Relaxed surfaces of NiSi2 (Fm-3m)

Miller indices refer to the conventional cell with roughly a = 5.4 Å. A slab's termination, or an adsorbate's site, needn't be the most stable one. Unless it was free, the lattice is the bulk crystal's, which may come from another functional.

A (110) slab with S added as an adsorbate (Ni10SSi20), relaxed in RPBE with the first 18 atoms held:
31
Lattice="3.8744 5.4793 0 -3.8744 5.4793 0 0 0 21.7289" pbc="T T F"
Si -1.937 4.015 5.699
Si 1.937 4.015 5.699
Si -1.937 6.943 5.699
Si 1.937 6.943 5.699
Ni 0 0 5.794
Ni 0 5.479 5.794
Si 0 1.375 7.631
Si 0 4.105 7.631
Si 0 6.854 7.631
Si 0 9.584 7.631
Ni -1.937 2.74 7.749
Ni 1.937 2.74 7.749
Ni 0 0 9.614
Si -1.937 4.119 9.614
Si 1.937 4.119 9.614
Ni 0 5.479 9.614
Si -1.937 6.84 9.614
Si 1.937 6.84 9.614
Ni -1.937 2.74 11.48
Ni 1.938 2.74 11.512
Si -0.016 1.403 11.563
Si -0.016 4.077 11.564
Si 0.017 6.881 11.564
Si 0.017 9.556 11.564
Ni 0.001 0 13.343
Ni 0.001 5.479 13.343
Si 1.939 4.166 13.406
Si -1.936 6.793 13.405
Si -1.937 4.051 13.54
Si 1.938 6.909 13.539
S -1.932 8.219 15.062

A (110) slab with S added as an adsorbate (Ni10SSi20), relaxed in RPBE with the first 18 atoms held:
31
Lattice="3.8744 5.4793 0 -3.8744 5.4793 0 0 0 21.7289" pbc="T T F"
Si -1.937 4.015 5.699
Si 1.937 4.015 5.699
Si -1.937 6.943 5.699
Si 1.937 6.943 5.699
Ni 0 0 5.794
Ni 0 5.479 5.794
Si 0 1.375 7.631
Si 0 4.105 7.631
Si 0 6.854 7.631
Si 0 9.584 7.631
Ni -1.937 2.74 7.749
Ni 1.937 2.74 7.749
Ni 0 0 9.614
Si -1.937 4.119 9.614
Si 1.937 4.119 9.614
Ni 0 5.479 9.614
Si -1.937 6.84 9.614
Si 1.937 6.84 9.614
Ni -1.885 2.724 11.525
Ni 1.885 2.724 11.525
Si 0 4.123 11.525
Si 0 9.537 11.519
Si 0 1.282 11.626
Si 0 6.857 11.584
Ni 0 5.508 13.38
Si -1.976 6.799 13.497
Si 1.976 6.799 13.497
Ni 0 10.778 13.465
Si -1.917 3.889 13.644
Si 1.917 3.889 13.644
S 0 3.913 14.974
